Relaxed structures: amorphous Hf37Al33Ti30 oxide

A learned potential made each cell by melting and quenching, and DFT then relaxed it at 0 K.

A cell of the glass, with its volume free (Al12Hf13O66Ti11), relaxed in r2SCAN+rVV10:
102
Lattice="10.4777 0 0 0 10.4777 0 0 0 10.4777" pbc="T T T"
Hf 4.132 0.434 0.199
Hf 2.543 3.322 0.505
O 3.236 9.146 0.493
O 1.006 7.65 0.64
O 0.179 9.963 0.608
O 0.498 2.577 0.837
O 3.451 6.512 0.814
Al 8.273 5.491 0.861
O 1.364 5 0.957
O 5.751 7.302 1.092
Al 10.043 1.115 1.231
O 4.45 4.053 1.315
O 8.636 7.258 1.311
O 3.102 1.447 1.447
Al 4.095 7.954 1.42
Hf 7.049 8.747 1.416
Ti 10.158 8.407 1.607
O 6.849 4.546 1.652
O 5.348 9.954 1.753
O 9.302 4.71 2.184
O 8.704 9.629 2.28
O 8.868 1.902 2.563
Al 8.081 3.526 2.573
O 0.603 0.702 2.733
O 2.433 3.445 2.669
Hf 0.803 4.52 2.792
Ti 5.204 3.949 2.996
O 4.14 7.926 3.147
Hf 2.377 1.611 3.412
O 10.425 8.185 3.397
Al 4.908 9.484 3.527
O 6.7 8.714 3.551
O 3.158 10.176 3.593
O 4.544 2.307 3.684
O 1.947 6.055 3.651
O 6.956 3.484 3.931
Ti 8.472 8.662 4.036
Ti 9.89 1.127 4.079
O 4.564 5.212 4.144
O 0.673 2.561 4.338
Al 3.514 6.775 4.292
O 10.313 4.95 4.526
O 8.714 6.925 4.685
Hf 0.483 6.829 4.912
O 8.724 10.131 5.065
O 5.012 10.033 5.229
O 0.679 10.392 5.195
O 2.36 7.882 5.334
Ti 2.4 9.799 5.303
O 2.876 1.348 5.499
Ti 4.757 1.787 5.515
O 9.022 2.222 5.467
O 6.571 1.267 5.645
O 4.679 7.11 5.706
Ti 7.354 2.985 5.774
O 5.343 3.561 6.026
Hf 10.415 3.685 6.089
Al 4.95 5.354 6.149
O 8.34 4.608 6.205
Al 7.943 6.427 6.181
O 10.392 8.097 6.402
O 7.372 8.222 6.419
Ti 6.518 9.859 6.394
O 0.675 5.713 6.717
O 1.87 3.383 6.765
Hf 9.907 9.983 6.964
O 3.42 5.604 7.111
O 6.463 5.866 7.089
O 2.845 9.747 7.078
O 4.495 1.511 7.385
Hf 3.736 7.873 7.406
O 0.499 1.007 7.556
O 7.193 2.707 7.712
O 8.016 10.472 7.682
Hf 2.375 1.565 7.805
O 5.494 9.206 7.762
O 8.717 6.585 7.872
Al 0.013 7.053 7.93
O 9.695 3.522 8.01
Ti 2 4.797 8.025
Hf 7.884 4.568 8.411
Hf 6.835 7.659 8.514
Ti 5.534 2.415 8.675
O 10.452 8.809 8.684
O 4.973 7.06 8.909
O 2.347 7.718 8.883
O 1.484 3.058 9.144
O 0.752 5.865 9.079
O 5.878 4.121 9.215
O 2.388 0.273 9.433
Al 7.78 0.411 9.39
O 3.875 2.283 9.612
O 3.16 4.896 9.575
Al 10.134 2.992 9.697
O 6.131 1.039 9.796
Ti 1.478 9.175 9.845
O 7.208 6.117 9.876
O 7.418 9.178 9.935
O 9.054 1.393 10.128
O 8.878 4.255 10.167
Al 1.965 6.293 10.358
Hf 5.111 5.573 10.471

A cell of the glass, with its volume free (Al12Hf13O64Ti10), relaxed in r2SCAN+rVV10:
99
Lattice="10.4562 0 0 0 10.4562 0 0 0 10.4562" pbc="T T T"
O 4.441 2.678 0.211
Ti 6.456 6.491 0.257
O 2.618 0.514 0.368
O 1.397 8.561 0.379
O 0.552 2.265 0.46
O 5.676 4.873 0.654
Hf 2.584 2.507 0.994
O 5.118 10.252 0.968
O 7.403 2.372 1.114
Al 5.834 3.17 1.147
Hf 9.441 3.224 1.58
O 9.807 5.461 1.552
O 2.949 4.406 1.777
Al 1.338 5.203 1.767
O 0.181 10.362 1.863
O 7.096 6.865 2.027
O 7.405 9.93 2.127
Ti 3.753 10.386 2.061
Hf 0.725 8.526 2.324
Al 7.527 1.175 2.409
O 9.314 7.852 2.619
O 2.897 8.858 2.565
O 2.736 1.445 2.697
O 5.109 3.17 2.728
O 1.591 6.657 2.664
O 9.187 1.664 2.84
O 0.673 3.788 2.762
Ti 8.496 5.988 2.853
O 4.47 6.395 2.938
O 8.124 4.171 2.952
Ti 7.675 8.612 3.228
Ti 4.338 4.653 3.356
Al 3.098 7.317 3.385
O 4.487 0.245 3.803
O 6.842 1.757 3.895
O 0.811 9.225 4.235
Hf 10.049 0.436 4.277
Al 2.854 0.935 4.48
O 6.073 4.885 4.517
O 1.184 1.645 4.585
O 8.44 6.438 4.607
O 6.389 8.114 4.565
O 8.331 9.653 4.65
O 2.98 4.65 4.68
Hf 1.089 3.676 4.839
Al 5.444 1.394 4.903
Hf 7.657 3.438 4.92
O 2.626 7.426 5.045
O 9.632 4.157 5.132
O 3.805 2.186 5.3
O 8.96 1.738 5.547
Ti 6.439 6.441 5.499
O 1.082 5.508 5.953
Al 7.095 9.251 6.03
O 2.857 10.21 5.992
O 6.237 2.583 6.116
Al 2.939 5.925 6.125
O 5.749 0.045 6.202
Ti 9.747 5.788 6.238
O 4.727 6.466 6.19
Hf 1.439 8.7 6.171
O 0.096 10.368 6.308
O 7.647 5.12 6.568
O 10.074 7.609 6.577
Al 3.303 2.879 6.877
O 1.501 3.022 6.878
O 6.68 7.796 7.04
Al 4.178 0.022 7.128
Ti 9.31 0.963 7.171
O 8.273 9.884 7.323
O 3.647 4.536 7.407
O 2.616 7.253 7.476
O 4.215 1.658 7.801
Ti 6.309 1.853 7.915
O 8.161 2.478 7.911
O 9.838 4.848 7.897
Hf 4.874 7.316 8.062
Ti 9.644 8.701 8.337
O 1.041 9.097 8.343
O 4.323 9.309 8.439
Hf 7.719 4.478 8.489
O 0.107 1.333 8.603
O 5.932 5.737 8.75
Hf 0.565 3.26 8.786
O 6.045 3.367 8.893
O 6.428 0.485 9.022
O 10.14 7.126 9.206
Hf 4.262 4.417 9.418
Hf 1.775 7.272 9.391
O 2.404 3.425 9.479
O 3.649 6.409 9.648
O 9.367 9.637 9.792
Al 5.472 9.755 9.813
O 5.939 8.055 9.914
O 9.305 3.903 10.021
O 8.031 6.007 9.971
Al 9.777 5.706 10.203
Hf 0.678 0.106 10.352
O 1.131 5.524 10.389

A cell of the glass, with its volume free (Al12Hf13O66Ti11), relaxed in r2SCAN+rVV10:
102
Lattice="10.3641 0 0 0 10.3641 0 0 0 10.3641" pbc="T T T"
O 8.104 3.494 0.078
O 8.125 8.625 0.051
O 2.085 5.998 0.206
Ti 3.99 5.97 0.266
O 5.606 1.582 0.368
O 8.242 0.974 0.522
O 0.448 4.154 0.531
Al 4.578 0.126 0.78
O 10.238 6.758 0.754
O 5.261 4.468 0.872
Hf 6.347 7.976 0.865
Hf 9.697 2.509 0.957
O 3.015 2.963 1.064
O 7.713 6.174 1.135
Ti 9.707 8.444 1.059
O 2.874 10.265 1.117
O 4.416 7.56 1.4
O 0.515 9.799 1.587
Ti 6.986 1.177 1.887
Hf 1.146 5.725 2.076
O 5.742 9.979 2.065
O 3.443 5.523 2.163
O 8.268 2.474 2.505
O 0.558 2.056 2.623
Al 4.929 4.4 2.599
Al 2.309 2.786 2.748
O 1.69 7.565 2.651
Al 3.439 7.269 2.834
O 5.813 2.507 2.852
Ti 8.057 6.265 2.888
O 6.833 7.818 2.862
O 9.31 7.955 2.928
Hf 1.935 9.954 3.042
O 9.68 5.344 3.074
O 7.861 0.145 3.219
O 6.559 5.033 3.286
O 3.028 1.307 3.531
O 1.58 4.291 3.606
Al 7.133 3.427 3.79
O 3.485 8.898 3.783
Al 6.495 9.329 3.822
O 3.85 3.681 3.852
Hf 9.391 1.416 4.046
O 0.185 10.025 4.19
O 3.615 6.477 4.428
Ti 4.646 1.925 4.511
O 8.697 3.368 4.536
Ti 9.472 8.509 4.679
O 5.693 0.399 4.754
Al 2.872 4.933 4.883
Ti 10.302 4.127 4.987
O 5.645 8.115 5.125
O 6.072 3.202 5.204
O 8.64 6.652 5.184
Al 3.916 8.005 5.252
O 7.803 9.089 5.326
O 0.438 2.348 5.359
O 8.591 1.077 5.903
O 1.399 5.444 5.873
O 0.426 7.986 5.87
O 3.941 2.212 6.201
O 2.15 10.262 6.213
O 3.84 4.844 6.449
Hf 7.023 7.175 6.364
O 9.547 4.426 6.554
Hf 6.634 0.017 6.675
O 3.178 7.877 6.823
Ti 10.046 1.549 7.045
Hf 5.454 3.706 7.025
Hf 9.977 6.292 6.992
Ti 1.382 9.023 7.239
O 6.635 5.408 7.268
O 4.617 10.285 7.306
O 6.381 1.863 7.378
Ti 3.079 1.065 7.459
O 10.196 10.077 7.537
O 8.585 7.782 7.584
O 6.055 8.394 7.642
O 1.484 2.042 7.767
Hf 2.708 5.884 7.798
O 1.022 7.114 8.234
O 9.153 2.314 8.373
Ti 4.424 8.723 8.402
O 7.685 10.348 8.415
O 1.188 4.674 8.461
Al 8.934 9.137 8.737
O 2.455 9.829 8.757
O 9.156 5.691 8.921
O 3.667 2.024 9.04
O 6.067 3.582 9.023
O 3.671 7.144 9.074
Hf 7.373 1.897 9.187
O 3.67 4.519 9.198
Hf 1.901 3.097 9.52
Hf 7.344 5.183 9.63
Al 0.423 5.78 9.705
O 0.07 9.091 9.739
O 5.871 6.555 9.874
O 5.181 9.333 9.974
Al 4.632 3.114 10.214
O 0.785 1.518 10.256
Al 1.412 10.184 10.322

A cell of the glass, with its volume free (Al12Hf14O66Ti10), relaxed in r2SCAN+rVV10:
102
Lattice="10.3233 0 0 0 10.3233 0 0 0 10.3233" pbc="T T T"
Ti 1.422 5.117 0.093
Hf 0.368 8.997 0.11
O 8.855 8.212 0.244
O 1.265 7.222 0.427
O 5.097 4.655 0.454
Hf 8.433 1.767 0.563
Hf 2.075 1.382 0.791
O 2.425 9.517 0.757
O 0.119 0.63 0.985
Al 4.975 2.908 0.996
Hf 8.417 4.918 0.976
Hf 5.8 6.899 1.305
O 9.565 3.237 1.428
O 3.917 1.448 1.629
O 6.524 2.117 1.614
O 6.458 8.794 1.701
O 1.779 5.04 1.845
O 3.601 7.326 1.792
O 7.712 6.644 2.044
Al 8.27 8.481 1.987
O 8.294 0.154 2.182
O 1.693 2.606 2.272
O 10.225 8.748 2.259
Ti 3.066 9.077 2.547
O 4.301 3.659 2.64
Hf 6.204 0.333 2.693
Al 10.095 0.294 2.855
O 7.793 4.328 2.903
O 5.353 5.821 2.911
O 1.993 0.356 3.026
O 9.833 5.807 2.957
Hf 3.339 5.533 3.099
Hf 0.351 3.885 3.151
O 4.563 9.551 3.178
Ti 3.185 2.171 3.38
O 9.882 1.914 3.683
Hf 6.091 3.862 3.817
Al 8.151 6.011 3.789
O 5.122 1.692 3.866
O 8.292 8.065 3.87
O 2.353 3.897 4.139
Hf 0.205 7.617 4.051
O 1.783 6.338 4.2
O 2.335 8.528 4.173
O 0.093 9.826 4.485
O 6.778 10.322 4.613
O 6.842 5.441 4.917
O 7.334 2.611 4.999
Ti 1.813 10.196 5.013
O 2.685 1.615 5.102
Al 9.072 2.436 5.16
O 10.055 3.938 5.159
O 4.06 5.763 5.178
O 9.289 6.41 5.318
Al 7.468 8.841 5.258
O 4.884 3.409 5.563
Hf 5.785 1.532 5.828
Hf 2.709 7.132 5.975
O 6.234 7.822 6
Hf 2.937 3.76 6.093
Al 5.711 6.073 6.103
O 0.854 8.003 6.091
O 3.433 9.159 6.319
O 8.573 9.292 6.546
O 9.309 1.466 6.623
Ti 10.045 5.35 6.591
O 1.679 5.448 6.673
O 1.335 0.213 6.816
Al 9.972 8.502 7.246
O 6.297 10.292 7.198
O 4.429 6.888 7.349
O 4.09 1.437 7.392
O 1.602 2.862 7.396
O 9.008 4.263 7.519
O 6.775 2.227 7.648
O 6.328 5.091 7.592
Ti 0.459 1.544 7.835
Ti 5.567 8.485 7.768
Ti 2.985 10.079 7.832
Ti 8.181 0.395 7.939
O 3.798 4.084 7.931
O 9.529 6.964 7.991
Al 7.462 3.792 8.175
O 7.081 8.247 8.539
O 9.883 9.715 8.586
Al 5.575 1.047 8.683
Al 3.147 2.615 8.694
O 2.067 8.62 8.716
O 4.557 9.764 8.867
Hf 4.844 5.437 8.975
O 2.058 1.037 9.067
O 9.394 1.735 9.066
Al 8.286 7.177 9.236
O 2.829 5.928 9.463
O 7.178 0.594 9.564
O 4.663 2.213 9.689
O 4.839 7.372 9.826
O 7.649 3.514 9.954
O 7.147 6.086 10.035
O 2.129 3.298 10.087
O 9.972 5.348 10.14
Ti 2.946 7.708 10.114

A cell of the glass, with its volume free (Al10Hf13O63Ti11), relaxed in r2SCAN+rVV10:
97
Lattice="10.383 0 0 0 10.383 0 0 0 10.383" pbc="T T T"
O 6.836 9.345 0.02
O 2.439 0.674 0.102
O 5.539 1.565 0.066
Al 1.716 2.362 0.448
O 9.068 3.408 0.525
O 3.434 6.218 0.586
O 9.222 8.368 0.627
O 1.895 4.133 0.656
O 6.543 4.028 1.048
O 8.066 1.166 1.053
Ti 4.83 3.114 1.112
O 0.786 6.649 1.229
Ti 6.224 0.256 1.251
O 8.569 5.815 1.421
O 5.388 7.696 1.379
Hf 9.688 10.233 1.533
O 0.639 1.492 1.636
Hf 7.465 7.504 1.561
O 4.564 10.048 1.838
Ti 7.802 2.872 1.852
O 3.351 2.126 1.953
O 1.04 9.209 2.027
Hf 2.612 0.169 2.179
Hf 2.307 5.458 2.192
O 6.207 1.848 2.534
O 4.116 4.416 2.516
Al 0.263 7.668 2.592
O 6.959 9.406 2.655
O 9.057 8.138 3.134
O 6.456 6.47 3.243
Hf 5.051 8.464 3.207
O 8.76 3.223 3.282
O 1.529 3.769 3.295
O 9.398 0.436 3.421
Hf 0.127 2.276 3.554
O 3.852 6.79 3.614
O 1.264 6.745 3.694
O 3.202 9.242 3.762
O 1.955 1.116 3.877
Hf 3.318 2.907 4.026
Ti 5.212 5.356 3.96
Al 6.054 1.845 4.338
O 5.513 3.513 4.383
O 4.441 1.1 4.572
Hf 8.088 9.358 4.568
Hf 2.483 7.675 5.006
O 6.086 8.616 4.953
O 7.286 0.871 5.057
O 3.37 4.588 5.065
Ti 2.899 0.316 5.443
O 0.001 2.113 5.504
O 1.268 9.231 5.47
O 5.403 6.001 5.754
O 7.812 3.162 5.947
O 8.194 7.814 5.912
Al 8.685 1.571 6.04
O 2.653 2.101 6.018
Al 6.496 7.315 6.216
O 3.653 9.141 6.238
O 9.182 10.236 6.187
O 2.659 6.467 6.589
Hf 4.216 4.742 6.897
O 10.349 4.422 6.98
O 0.151 7.219 6.981
O 7.615 5.795 7.115
Ti 8.416 4.141 7.225
Hf 0.212 9.316 7.202
Hf 1.069 2.55 7.304
O 5.372 3.247 7.435
Ti 1.217 5.745 7.45
Al 8.792 7.062 7.48
O 9.408 2.146 7.648
Al 4.691 9.27 7.629
O 1.642 0.366 7.696
O 4.87 0.609 7.804
O 5.874 8.011 7.768
O 2.395 4.113 7.876
O 8.862 8.611 8.303
O 7.441 0.974 8.58
Ti 5.804 1.893 8.562
O 4.262 5.764 8.649
O 7.748 3.6 8.9
O 9.27 6.119 9.116
O 3.767 8.89 9.125
O 1.501 6.095 9.188
O 1.012 8.707 9.19
Al 8.076 9.822 9.241
Al 2.308 9.921 9.197
O 0.684 2.472 9.357
Ti 9.123 2.107 9.509
Al 2.91 4.962 9.701
O 9.591 0.285 9.791
Hf 4.877 7.247 9.856
O 4.077 3.534 9.99
Ti 0.116 7.261 9.997
O 6.8 6.502 10.109
Ti 7.975 5.083 10.296
